Relaxed structures from a DFT study of vanadium on W's site beside an adatom of H in free-standing monolayer 2H-WSe2

They can include metastable forms and reference structures, such as a clean host or a free molecule. Learned potentials proposed many of the starting structures, and made any amorphous part.

A slab (HSe72VW35, charge +2), relaxed in HSE06:
109
Lattice="19.7233 0 0 -9.8616 17.0809 0 0 0 19" pbc="T T F"
Se 0.004 1.868 7.238
Se 3.294 1.9 7.201
Se 6.578 1.894 7.197
Se 9.857 1.898 7.195
Se 13.15 1.899 7.208
Se 16.432 1.903 7.202
Se -1.639 4.744 7.2
Se 1.646 4.737 7.206
Se 4.93 4.746 7.198
Se 8.222 4.746 7.192
Se 11.505 4.741 7.196
Se 14.786 4.748 7.198
Se -3.285 7.586 7.198
Se -0.001 7.591 7.195
Se 3.29 7.594 7.191
Se 6.575 7.585 7.196
Se 9.859 7.59 7.195
Se 13.152 7.593 7.193
Se -4.933 10.439 7.197
Se -1.64 10.44 7.192
Se 1.645 10.434 7.195
Se 4.929 10.434 7.198
Se 8.22 10.437 7.208
Se 11.507 10.429 7.198
Se -6.574 13.288 7.205
Se -3.285 13.281 7.194
Se -0.003 13.285 7.195
Se 3.295 13.288 7.209
Se 6.569 13.271 7.192
Se 9.865 13.273 7.201
Se -8.237 16.146 7.233
Se -4.936 16.134 7.207
Se -1.64 16.131 7.192
Se 1.642 16.13 7.199
Se 4.916 16.129 7.189
Se 8.269 16.161 7.339
W 3.281 0.011 8.873
W 9.861 0 8.86
W 16.339 0.035 8.88
V 0.121 0.06 8.89
W 1.652 2.836 8.872
W 4.938 2.846 8.864
W 11.498 2.843 8.862
W -1.65 2.857 8.874
W 8.216 2.853 8.86
W 14.799 2.858 8.869
W 0.001 5.698 8.863
W 3.289 5.706 8.861
W 6.578 5.686 8.86
W 9.864 5.693 8.859
W 13.144 5.7 8.86
W 16.433 5.685 8.863
W -4.928 8.541 8.859
W -1.644 8.545 8.858
W 1.646 8.533 8.859
W 4.932 8.536 8.86
W 8.215 8.535 8.862
W 11.507 8.53 8.861
W -3.284 11.382 8.859
W 0.003 11.387 8.858
W 3.286 11.381 8.862
W 6.564 11.382 8.869
W 9.877 11.382 8.87
W 13.144 11.384 8.863
W 8.208 14.133 8.88
W -4.92 14.228 8.864
W -1.647 14.237 8.859
W 1.637 14.232 8.862
W 4.949 14.243 8.871
W 11.503 14.226 8.876
W -3.277 17.077 8.862
W 3.283 17.074 8.869
Se 8.269 16.16 10.339
Se 0.01 1.898 10.521
Se 3.303 1.906 10.539
Se 6.583 1.895 10.526
Se 9.855 1.899 10.525
Se 13.141 1.903 10.525
Se 16.424 1.922 10.547
Se 1.65 4.749 10.524
Se 4.932 4.749 10.524
Se 8.222 4.746 10.526
Se 11.503 4.743 10.524
Se -1.641 4.757 10.533
Se 14.783 4.757 10.529
Se -3.285 7.59 10.521
Se -0.002 7.597 10.525
Se 3.289 7.595 10.529
Se 6.574 7.583 10.525
Se 9.86 7.587 10.525
Se 13.153 7.594 10.526
Se -4.929 10.437 10.523
Se -1.64 10.44 10.524
Se 1.642 10.432 10.523
Se 4.922 10.427 10.529
Se 8.22 10.427 10.525
Se 11.514 10.421 10.53
Se -6.563 13.28 10.53
Se -3.281 13.278 10.527
Se -0.005 13.283 10.524
Se 3.286 13.283 10.521
Se 9.877 13.257 10.55
Se -8.209 16.137 10.528
Se -4.924 16.132 10.524
Se -1.639 16.13 10.528
Se 1.633 16.127 10.528
Se 6.555 13.256 10.555
Se 4.896 16.123 10.558
H 8.146 16.094 11.811

A slab (HSe72VW35, charge -1, net moment 1 μB), relaxed in r2SCAN+rVV10:
109
Lattice="19.7951 0 0 -9.8975 17.143 0 0 0 19" pbc="T T F"
Se -8.233 16.175 7.249
Se -0.005 1.924 7.25
Se 3.299 1.904 7.252
Se 6.604 1.902 7.26
Se 9.904 1.903 7.274
Se 13.203 1.903 7.292
Se 16.492 1.884 7.313
Se -1.656 4.759 7.283
Se 1.648 4.779 7.253
Se 4.95 4.767 7.26
Se 8.252 4.763 7.271
Se 11.552 4.761 7.284
Se 14.849 4.755 7.295
Se -3.301 7.617 7.285
Se -0.003 7.623 7.274
Se 3.299 7.627 7.268
Se 6.601 7.624 7.274
Se 9.9 7.622 7.283
Se 13.198 7.619 7.289
Se -4.95 10.474 7.284
Se -1.649 10.475 7.278
Se 1.652 10.48 7.276
Se 4.952 10.482 7.28
Se 8.25 10.482 7.291
Se 11.544 10.481 7.295
Se -6.603 13.328 7.283
Se -3.297 13.327 7.274
Se 0.006 13.332 7.276
Se 3.31 13.339 7.289
Se 6.61 13.346 7.308
Se 9.879 13.339 7.311
Se -4.934 16.179 7.253
Se -1.642 16.185 7.268
Se 1.657 16.189 7.281
Se 4.967 16.193 7.308
Se 8.282 16.21 7.387
V 0.098 0.055 8.839
W 1.652 2.878 8.91
W 4.95 2.857 8.917
W 8.248 2.855 8.931
W 11.546 2.856 8.948
W 0.005 5.717 8.935
W 3.297 5.719 8.926
W 6.597 5.714 8.931
W 9.897 5.713 8.943
W -1.649 8.573 8.944
W 1.65 8.574 8.937
W 4.947 8.571 8.938
W 8.247 8.57 8.947
W -3.297 11.427 8.944
W 0.001 11.428 8.941
W 3.299 11.428 8.946
W -4.943 14.288 8.935
W -1.647 14.283 8.937
W 1.649 14.284 8.946
W -6.578 17.133 8.909
W -3.296 17.138 8.926
W 0 17.14 8.938
W 16.474 0.001 9.007
W 14.845 2.854 8.966
W 18.133 2.859 8.951
W -3.295 5.718 8.953
W 13.197 5.714 8.952
W -4.946 8.572 8.952
W 11.548 8.57 8.952
W -6.592 11.429 8.953
W 6.594 11.422 8.955
W 9.895 11.428 8.965
W 4.947 14.284 8.969
W 8.24 14.264 9.007
W 11.543 14.272 8.95
W 3.292 17.141 8.956
Se 0.017 1.865 10.549
Se -8.273 16.224 10.549
Se 3.294 1.901 10.568
Se 6.591 1.903 10.588
Se 9.889 1.902 10.602
Se 13.186 1.905 10.622
Se 16.501 1.926 10.641
Se -1.637 4.763 10.611
Se 1.654 4.757 10.594
Se 4.945 4.755 10.588
Se 8.242 4.757 10.598
Se 11.543 4.761 10.611
Se 14.847 4.768 10.62
Se -3.293 7.622 10.615
Se 0.004 7.618 10.603
Se 3.298 7.614 10.598
Se 6.593 7.612 10.602
Se 9.895 7.615 10.611
Se 13.198 7.619 10.616
Se -4.943 10.478 10.615
Se -1.647 10.477 10.608
Se 1.647 10.473 10.606
Se 4.941 10.465 10.611
Se 8.244 10.466 10.621
Se 11.554 10.473 10.619
Se -6.59 13.342 10.61
Se -3.298 13.336 10.602
Se -0.004 13.332 10.606
Se 3.288 13.326 10.619
Se 6.579 13.302 10.638
Se 9.919 13.325 10.64
Se -4.95 16.195 10.594
Se -1.654 16.19 10.598
Se 1.636 16.188 10.611
Se 4.913 16.188 10.639
Se 8.196 16.159 10.763
H 7.193 15.577 11.751

A slab (HSe72VW35, charge -1, net moment 1 μB), relaxed in r2SCAN+rVV10:
109
Lattice="19.7951 0 0 -9.8975 17.143 0 0 0 19" pbc="T T F"
Se 6.592 1.906 7.727
Se 9.898 1.904 7.718
Se 13.204 1.906 7.727
Se -1.641 4.743 7.747
Se 1.643 4.743 7.747
Se 4.944 4.756 7.727
Se 8.246 4.758 7.713
Se 11.55 4.758 7.713
Se 14.852 4.756 7.727
Se -3.294 7.612 7.712
Se 0 7.604 7.726
Se 3.295 7.612 7.712
Se 6.595 7.614 7.704
Se 9.898 7.615 7.701
Se 13.201 7.614 7.704
Se -4.941 10.472 7.698
Se -1.646 10.472 7.705
Se 1.647 10.472 7.705
Se 4.942 10.472 7.698
Se 8.245 10.474 7.692
Se 11.551 10.474 7.692
Se -6.582 13.327 7.689
Se -3.293 13.335 7.705
Se 0 13.333 7.707
Se 3.294 13.335 7.705
Se 6.583 13.327 7.689
Se 9.898 13.338 7.692
Se -8.225 16.188 7.706
Se -4.946 16.199 7.719
Se -1.648 16.193 7.714
Se 1.649 16.193 7.714
Se 4.947 16.199 7.719
Se 8.226 16.188 7.706
Se 3.283 1.918 7.754
Se 16.513 1.918 7.754
Se 0.001 1.857 7.858
V 9.898 17.02 9.305
W 3.321 0.011 9.397
W 16.475 0.011 9.397
W 4.951 2.859 9.402
W 8.249 2.858 9.382
W 11.546 2.858 9.382
W 14.845 2.859 9.402
W -3.3 5.723 9.391
W 0.001 5.715 9.41
W 3.301 5.723 9.391
W 6.6 5.717 9.378
W 9.898 5.715 9.372
W 13.196 5.717 9.378
W -4.947 8.573 9.368
W -1.65 8.575 9.378
W 1.651 8.575 9.378
W 4.948 8.573 9.368
W 8.247 8.572 9.361
W 11.548 8.572 9.361
W -6.591 11.425 9.358
W -3.295 11.427 9.366
W 0 11.428 9.37
W 3.296 11.427 9.366
W 6.592 11.425 9.358
W 9.898 11.427 9.352
W -8.226 14.268 9.351
W -4.944 14.28 9.369
W -1.646 14.284 9.374
W 1.647 14.284 9.373
W 4.945 14.28 9.369
W 8.226 14.268 9.351
W -3.292 17.137 9.386
W 0 17.14 9.381
W 3.293 17.137 9.385
W 1.679 2.884 9.454
W 18.117 2.884 9.454
Se 9.898 1.903 11.045
Se 8.252 4.767 11.041
Se 11.544 4.767 11.041
Se -3.305 7.635 11.044
Se 3.306 7.636 11.044
Se 6.602 7.628 11.033
Se 9.898 7.626 11.028
Se 13.193 7.628 11.033
Se -4.949 10.479 11.029
Se -1.65 10.481 11.037
Se 1.651 10.482 11.037
Se 4.95 10.479 11.029
Se 8.25 10.48 11.02
Se 11.546 10.48 11.02
Se -6.596 13.324 11.029
Se -3.297 13.328 11.034
Se 0 13.33 11.037
Se 3.298 13.328 11.034
Se 6.596 13.324 11.029
Se 9.898 13.334 11.008
Se -8.249 16.172 11.006
Se -4.937 16.176 11.049
Se -1.645 16.183 11.046
Se 1.646 16.183 11.046
Se 4.938 16.176 11.049
Se 8.25 16.173 11.005
Se 3.326 1.896 11.085
Se 6.61 1.901 11.053
Se 13.186 1.901 11.052
Se 16.47 1.896 11.085
Se -1.672 4.812 11.088
Se 1.673 4.812 11.088
Se 4.959 4.773 11.054
Se 14.837 4.773 11.054
Se 0 7.638 11.051
H 0.004 0.668 11.195
Se 0 2.187 11.311

A slab (HSe72VW35, charge -1, net moment 1 μB), relaxed in HSE06:
109
Lattice="19.7233 0 0 -9.8616 17.0809 0 0 0 19" pbc="T T F"
Se -0.009 1.93 7.25
Se -8.195 16.107 7.25
Se 3.287 1.897 7.258
Se 6.581 1.895 7.267
Se 9.869 1.897 7.283
Se 13.154 1.897 7.302
Se 16.427 1.877 7.322
Se -1.652 4.744 7.292
Se 8.223 4.747 7.279
Se 11.51 4.745 7.293
Se 14.794 4.739 7.305
Se 1.642 4.767 7.258
Se 4.932 4.751 7.267
Se -3.29 7.591 7.294
Se -0.004 7.597 7.282
Se 3.288 7.601 7.276
Se 6.578 7.597 7.283
Se 9.864 7.595 7.293
Se 13.15 7.592 7.298
Se -4.932 10.436 7.294
Se -1.643 10.438 7.287
Se 1.646 10.444 7.285
Se 4.935 10.446 7.29
Se 8.22 10.443 7.302
Se 11.502 10.442 7.305
Se -6.579 13.277 7.292
Se -3.284 13.278 7.282
Se 0.007 13.284 7.285
Se 3.299 13.292 7.299
Se 6.589 13.3 7.321
Se 9.84 13.287 7.323
Se -4.912 16.119 7.258
Se -1.634 16.127 7.276
Se 1.652 16.131 7.29
Se 4.952 16.137 7.321
Se 8.258 16.154 7.401
V 0.115 0.066 8.828
W 4.933 2.847 8.919
W 8.217 2.845 8.936
W 1.644 2.872 8.908
W 0.005 5.698 8.939
W 3.286 5.7 8.929
W 6.573 5.693 8.936
W 9.861 5.693 8.948
W -1.643 8.543 8.949
W 1.644 8.544 8.941
W 4.929 8.541 8.943
W -3.285 11.386 8.95
W 0.001 11.388 8.947
W -4.924 14.236 8.939
W -1.64 14.232 8.941
W -6.552 17.068 8.909
W -3.282 17.076 8.929
W 0 17.079 8.943
W 13.141 -0.001 8.963
W 16.413 0.007 9.017
W 11.503 2.846 8.953
W 14.789 2.845 8.972
W 18.059 2.851 8.956
W -3.284 5.699 8.959
W 13.148 5.694 8.959
W -4.928 8.542 8.958
W 8.217 8.538 8.954
W 11.506 8.539 8.959
W -6.568 11.386 8.959
W 3.287 11.387 8.952
W 6.57 11.38 8.963
W 9.859 11.384 8.972
W 1.644 14.233 8.952
W 4.93 14.233 8.976
W 8.213 14.21 9.017
W 11.499 14.213 8.956
Se 0.019 1.859 10.545
Se -8.242 16.167 10.545
Se 3.28 1.893 10.562
Se 6.566 1.896 10.587
Se 9.851 1.896 10.604
Se 13.136 1.9 10.625
Se 16.439 1.925 10.645
Se -1.631 4.748 10.612
Se 1.649 4.74 10.592
Se 4.925 4.737 10.587
Se 8.21 4.74 10.599
Se 11.5 4.744 10.614
Se 14.792 4.753 10.623
Se -3.281 7.596 10.618
Se 0.005 7.59 10.604
Se 3.285 7.586 10.599
Se 6.568 7.583 10.604
Se 9.859 7.586 10.614
Se 13.15 7.592 10.619
Se -4.924 10.441 10.618
Se -1.64 10.44 10.61
Se 1.641 10.435 10.608
Se 4.922 10.426 10.613
Se 8.213 10.426 10.625
Se 11.513 10.433 10.623
Se -6.565 13.294 10.612
Se -3.285 13.289 10.604
Se -0.004 13.284 10.608
Se 3.276 13.278 10.621
Se 6.555 13.252 10.643
Se 9.887 13.273 10.645
Se -4.932 16.138 10.593
Se -1.649 16.132 10.599
Se 1.629 16.13 10.613
Se 4.892 16.131 10.643
Se 8.158 16.096 10.778
H 7.164 15.522 11.75

A slab (HSe72VW35, charge -2), relaxed in r2SCAN+rVV10:
109
Lattice="19.7951 0 0 -9.8975 17.143 0 0 0 19" pbc="T T F"
Se 0.003 1.89 7.249
Se 3.301 1.905 7.242
Se 1.647 4.769 7.243
Se -8.259 16.199 7.249
Se -4.943 16.184 7.243
Se 6.603 1.902 7.252
Se 9.905 1.902 7.264
Se 13.206 1.896 7.274
Se 16.498 1.884 7.287
Se -1.651 4.754 7.261
Se 4.949 4.766 7.252
Se 8.251 4.763 7.26
Se 11.554 4.76 7.268
Se 14.854 4.751 7.276
Se -3.298 7.618 7.266
Se -0.001 7.621 7.26
Se 3.299 7.624 7.259
Se 6.6 7.625 7.263
Se 9.9 7.624 7.268
Se 13.2 7.62 7.271
Se -4.948 10.476 7.266
Se -1.649 10.476 7.264
Se 1.653 10.482 7.267
Se 4.95 10.483 7.265
Se 8.246 10.487 7.273
Se 11.543 10.487 7.275
Se -6.605 13.335 7.261
Se -3.297 13.33 7.26
Se 0.007 13.333 7.267
Se 3.311 13.34 7.279
Se 9.881 13.345 7.286
Se 6.607 13.354 7.287
Se -1.645 16.186 7.259
Se 1.657 16.188 7.265
Se 4.972 16.187 7.288
Se 8.265 16.2 7.322
V 0.026 0.015 8.839
W 14.848 2.848 8.943
W -1.639 2.852 8.924
W 1.652 2.868 8.9
W 4.951 2.857 8.909
W 8.249 2.855 8.92
W 11.55 2.854 8.931
W -3.291 5.717 8.932
W 0.002 5.714 8.919
W 3.295 5.716 8.917
W 6.597 5.715 8.92
W 9.899 5.714 8.928
W 13.202 5.713 8.933
W -4.944 8.573 8.933
W -1.648 8.573 8.928
W 1.649 8.573 8.925
W 4.946 8.574 8.926
W 8.248 8.575 8.93
W 11.549 8.575 8.933
W -6.591 11.432 8.932
W -3.297 11.428 8.928
W -0.001 11.428 8.929
W 3.302 11.427 8.935
W 6.588 11.433 8.933
W 9.892 11.433 8.942
W -8.246 14.296 8.923
W -4.947 14.287 8.919
W -1.648 14.283 8.925
W 1.651 14.288 8.935
W -6.587 17.138 8.9
W -3.3 17.137 8.916
W 0.001 17.138 8.926
W 3.298 17.131 8.934
W 4.952 14.287 8.96
W 8.231 14.297 8.985
W 6.601 17.121 8.985
Se 0.01 1.837 10.534
Se -8.301 16.232 10.534
Se 3.294 1.901 10.561
Se 6.593 1.903 10.579
Se 9.895 1.902 10.588
Se 13.195 1.896 10.601
Se 16.509 1.916 10.611
Se -1.636 4.751 10.589
Se 1.647 4.751 10.582
Se 4.945 4.757 10.579
Se 8.244 4.759 10.586
Se 11.548 4.76 10.593
Se 14.853 4.761 10.597
Se -3.293 7.62 10.598
Se 0.002 7.614 10.588
Se 3.297 7.614 10.587
Se 6.596 7.617 10.587
Se 9.897 7.62 10.593
Se 13.2 7.62 10.595
Se -4.944 10.479 10.598
Se -1.649 10.476 10.594
Se 1.649 10.473 10.593
Se 4.947 10.471 10.601
Se 8.24 10.478 10.6
Se 11.551 10.481 10.597
Se -6.6 13.349 10.589
Se -3.302 13.337 10.588
Se -0.003 13.333 10.593
Se 3.291 13.328 10.607
Se 6.589 13.334 10.637
Se 9.915 13.338 10.61
Se -4.959 16.193 10.582
Se -1.654 16.19 10.587
Se 1.645 16.19 10.601
Se 4.945 16.18 10.637
Se 8.179 16.15 10.734
H 7.035 15.487 11.758

A slab (HSe72VW35, charge -2, net moment 2 μB), relaxed in r2SCAN+rVV10:
109
Lattice="19.7951 0 0 -9.8975 17.143 0 0 0 19" pbc="T T F"
Se 8.238 4.757 7.749
Se 11.546 4.758 7.748
Se -3.294 7.618 7.746
Se 3.289 7.609 7.75
Se 6.589 7.611 7.741
Se 9.892 7.613 7.736
Se 13.2 7.614 7.738
Se -4.931 10.466 7.723
Se -1.639 10.472 7.737
Se 1.649 10.472 7.738
Se 4.94 10.47 7.735
Se 8.241 10.473 7.723
Se 11.552 10.471 7.721
Se -6.56 13.306 7.703
Se -3.28 13.329 7.731
Se 0.006 13.332 7.741
Se 3.296 13.335 7.742
Se 6.581 13.326 7.722
Se 9.9 13.336 7.718
Se -8.155 16.144 7.663
Se -4.928 16.193 7.744
Se -1.642 16.191 7.743
Se 4.938 16.198 7.746
Se 8.207 16.188 7.735
Se 3.265 1.917 7.786
Se 6.585 1.905 7.759
Se 9.893 1.904 7.754
Se 13.199 1.909 7.764
Se 16.505 1.928 7.8
Se 1.63 4.74 7.789
Se -1.648 4.769 7.768
Se 4.934 4.752 7.765
Se 14.85 4.764 7.766
Se 0.001 7.606 7.767
Se 1.65 16.195 7.752
Se -0.04 1.839 7.954
V 9.994 16.883 9.294
W 16.441 0.016 9.432
W 4.941 2.851 9.434
W 8.242 2.856 9.416
W 11.538 2.86 9.417
W 14.835 2.864 9.44
W -3.29 5.739 9.429
W 3.293 5.722 9.429
W 6.592 5.714 9.414
W 9.894 5.712 9.406
W 13.19 5.72 9.412
W -4.946 8.579 9.4
W -1.652 8.581 9.413
W 1.651 8.581 9.415
W 4.944 8.57 9.404
W 8.242 8.574 9.394
W 11.546 8.573 9.391
W -6.578 11.417 9.382
W -3.291 11.425 9.395
W 0.006 11.427 9.404
W 3.294 11.425 9.402
W 6.593 11.425 9.391
W 9.898 11.427 9.378
W -8.196 14.253 9.362
W -4.934 14.269 9.39
W -1.642 14.284 9.404
W 1.647 14.284 9.408
W 4.946 14.285 9.404
W 8.226 14.269 9.378
W -6.575 17.133 9.409
W -3.284 17.134 9.414
W -0.004 17.139 9.414
W 3.296 17.135 9.421
W 1.663 2.883 9.491
W 18.072 2.959 9.505
W -0.013 5.718 9.451
Se 11.548 10.483 11.044
Se 9.909 13.338 11.024
Se -8.219 16.138 11.043
Se 8.233 16.183 11.044
H -0.161 0.679 11.12
Se 3.309 1.876 11.106
Se 6.601 1.896 11.084
Se 9.891 1.903 11.078
Se 13.177 1.904 11.089
Se 16.455 1.902 11.12
Se 1.664 4.806 11.127
Se 4.951 4.764 11.088
Se 8.245 4.765 11.075
Se 11.54 4.768 11.076
Se 14.833 4.783 11.088
Se -3.309 7.648 11.08
Se 0 7.645 11.086
Se 3.302 7.634 11.08
Se 6.599 7.626 11.067
Se 9.895 7.627 11.058
Se 13.191 7.633 11.063
Se -4.944 10.48 11.06
Se -1.648 10.486 11.07
Se 1.652 10.484 11.075
Se 4.951 10.48 11.063
Se 8.253 10.483 11.05
Se -6.582 13.312 11.051
Se -3.293 13.326 11.061
Se 0.002 13.33 11.07
Se 3.3 13.329 11.067
Se 6.603 13.329 11.061
Se -4.935 16.169 11.067
Se -1.644 16.18 11.079
Se 1.645 16.184 11.078
Se 4.932 16.173 11.093
Se -1.682 4.853 11.154
Se -0.038 2.189 11.337

A slab (HSe72VW35, charge -2, net moment 2 μB), relaxed in r2SCAN+rVV10:
109
Lattice="19.7951 0 0 -9.8975 17.143 0 0 0 19" pbc="T T F"
Se 6.591 1.906 7.73
Se 9.898 1.903 7.721
Se 13.204 1.906 7.731
Se 4.942 4.755 7.733
Se 8.245 4.757 7.719
Se 11.55 4.757 7.718
Se 14.854 4.757 7.735
Se -3.293 7.613 7.717
Se 0.001 7.603 7.733
Se 3.293 7.612 7.717
Se 6.595 7.611 7.708
Se 9.898 7.615 7.704
Se 13.201 7.612 7.708
Se -4.939 10.47 7.702
Se -1.644 10.47 7.711
Se 1.647 10.47 7.71
Se 4.942 10.471 7.704
Se 8.244 10.471 7.696
Se 11.553 10.471 7.697
Se -6.577 13.322 7.687
Se -3.291 13.333 7.706
Se 0.001 13.333 7.71
Se 3.294 13.333 7.708
Se 6.581 13.324 7.689
Se 9.899 13.334 7.691
Se -8.216 16.177 7.7
Se -4.942 16.198 7.722
Se -1.647 16.191 7.718
Se 1.65 16.192 7.72
Se 4.946 16.198 7.722
Se 8.223 16.182 7.708
Se 3.28 1.918 7.756
Se 16.514 1.92 7.757
Se -1.642 4.748 7.751
Se 1.643 4.745 7.755
Se -0.003 1.869 7.869
W -8.222 14.254 9.348
W 8.227 14.255 9.349
V 9.91 17.016 9.295
W 3.323 0.01 9.394
W 16.47 0.014 9.396
W 4.947 2.856 9.404
W 8.251 2.854 9.384
W 11.544 2.856 9.385
W 14.847 2.855 9.405
W -3.295 5.729 9.395
W -0.002 5.715 9.416
W 3.301 5.727 9.395
W 6.599 5.717 9.381
W 9.899 5.716 9.374
W 13.194 5.717 9.381
W -4.948 8.572 9.371
W -1.649 8.573 9.382
W 1.65 8.574 9.382
W 4.949 8.569 9.371
W 8.246 8.57 9.363
W 11.549 8.569 9.363
W -6.586 11.427 9.359
W -3.294 11.427 9.368
W 0.003 11.431 9.373
W 3.294 11.427 9.369
W 6.593 11.429 9.359
W 9.897 11.427 9.352
W -4.942 14.276 9.369
W -1.646 14.281 9.375
W 1.648 14.28 9.375
W 4.945 14.278 9.37
W -3.29 17.138 9.386
W 0 17.141 9.382
W 3.295 17.138 9.387
W 1.682 2.886 9.459
W 18.107 2.895 9.46
Se 9.898 1.902 11.047
Se 8.251 4.765 11.04
Se 11.544 4.765 11.041
Se -3.306 7.639 11.046
Se 3.306 7.637 11.046
Se 6.603 7.626 11.034
Se 9.898 7.626 11.028
Se 13.193 7.627 11.034
Se -4.948 10.479 11.029
Se -1.649 10.482 11.036
Se 1.651 10.482 11.038
Se 4.951 10.48 11.027
Se 8.25 10.479 11.019
Se 11.547 10.479 11.017
Se -6.593 13.322 11.029
Se -3.297 13.327 11.034
Se 0.001 13.331 11.039
Se 3.299 13.328 11.034
Se 6.597 13.324 11.03
Se 9.899 13.331 11.006
Se -8.244 16.167 11.001
Se -4.937 16.175 11.045
Se -1.645 16.181 11.045
Se 1.647 16.182 11.044
Se 4.939 16.175 11.048
Se 8.247 16.171 11.002
Se 3.325 1.891 11.086
Se 6.609 1.9 11.052
Se 13.185 1.901 11.053
Se 16.469 1.894 11.088
Se -1.674 4.817 11.095
Se 1.674 4.813 11.091
Se 4.958 4.771 11.055
Se 14.838 4.774 11.053
Se 0.001 7.639 11.054
H -0.021 0.677 11.191
Se -0.003 2.194 11.313

A slab (HSe72VW35, charge -2, net moment 4 μB), relaxed in r2SCAN+rVV10:
109
Lattice="19.7951 0 0 -9.8975 17.143 0 0 0 19" pbc="T T F"
Se -1.659 4.846 7.219
Se -8.136 16.115 7.174
Se -0.021 1.949 7.289
Se 3.305 1.904 7.263
Se 6.61 1.902 7.281
Se 9.906 1.9 7.3
Se 13.207 1.889 7.324
Se 14.853 4.748 7.313
Se 1.648 4.786 7.274
Se 4.948 4.768 7.285
Se 8.254 4.763 7.295
Se 11.556 4.755 7.312
Se -3.307 7.629 7.308
Se 0.003 7.636 7.296
Se 3.3 7.629 7.291
Se 6.601 7.624 7.301
Se 9.899 7.621 7.307
Se 13.197 7.617 7.308
Se -4.946 10.473 7.298
Se -1.647 10.478 7.296
Se 1.649 10.482 7.299
Se 4.947 10.48 7.308
Se 8.246 10.487 7.323
Se 11.541 10.479 7.315
Se -6.587 13.307 7.299
Se -3.286 13.32 7.29
Se 0.005 13.327 7.301
Se 3.3 13.327 7.332
Se 9.868 13.348 7.337
Se 6.597 13.35 7.349
Se -4.9 16.171 7.26
Se -1.635 16.179 7.287
Se 1.642 16.182 7.317
Se 4.889 16.154 7.286
Se 16.529 1.85 7.398
Se 8.262 16.26 7.534
V -9.575 17.136 8.82
W 1.66 2.879 8.921
W 4.951 2.853 8.934
W 3.293 5.724 8.948
W -4.929 14.281 8.946
W -6.547 17.117 8.909
W -3.28 17.132 8.943
W 11.547 2.847 8.974
W 8.25 2.855 8.954
W 14.839 2.859 8.99
W -1.64 3.059 8.954
W -3.278 5.721 8.968
W -0.019 5.725 8.95
W 6.597 5.712 8.955
W 9.898 5.712 8.966
W 13.205 5.715 8.973
W -4.952 8.582 8.97
W -1.648 8.582 8.963
W 1.653 8.582 8.96
W 4.945 8.57 8.964
W 8.247 8.57 8.972
W 11.547 8.569 8.973
W -6.584 11.416 8.971
W -3.295 11.423 8.963
W -0.002 11.425 8.966
W 3.289 11.412 8.978
W 6.581 11.419 8.986
W 9.9 11.433 8.987
W 8.232 14.244 9.049
W -8.229 14.273 8.954
W -1.646 14.28 8.959
W 1.634 14.276 8.98
W 4.923 14.294 9.015
W -0.013 17.138 8.966
W 3.282 17.115 8.996
W 6.394 17.03 9.057
Se -0.038 1.872 10.525
Se 3.293 1.889 10.577
Se 6.591 1.9 10.605
Se 9.887 1.902 10.629
Se 13.191 1.903 10.649
Se 16.54 1.908 10.607
Se 1.645 4.754 10.607
Se 4.94 4.751 10.606
Se 8.242 4.756 10.621
Se 11.548 4.76 10.63
Se 14.856 4.768 10.64
Se -3.299 7.63 10.627
Se 0.006 7.624 10.618
Se 3.294 7.611 10.623
Se 6.593 7.609 10.626
Se 9.897 7.614 10.633
Se 13.2 7.619 10.635
Se -4.94 10.478 10.638
Se -1.65 10.476 10.632
Se 1.638 10.468 10.637
Se 4.936 10.456 10.643
Se 8.246 10.469 10.643
Se 11.556 10.472 10.639
Se -6.58 13.334 10.618
Se -3.297 13.331 10.621
Se -0.015 13.324 10.636
Se -8.2 16.198 10.6
Se -4.931 16.189 10.605
Se -1.658 16.184 10.625
Se 1.609 16.182 10.644
Se -1.639 4.839 10.694
Se 3.27 13.306 10.651
Se 6.568 13.29 10.677
Se 9.935 13.332 10.661
Se 4.818 16.144 10.759
Se 8.163 16.161 10.77
H 7.257 15.564 11.826
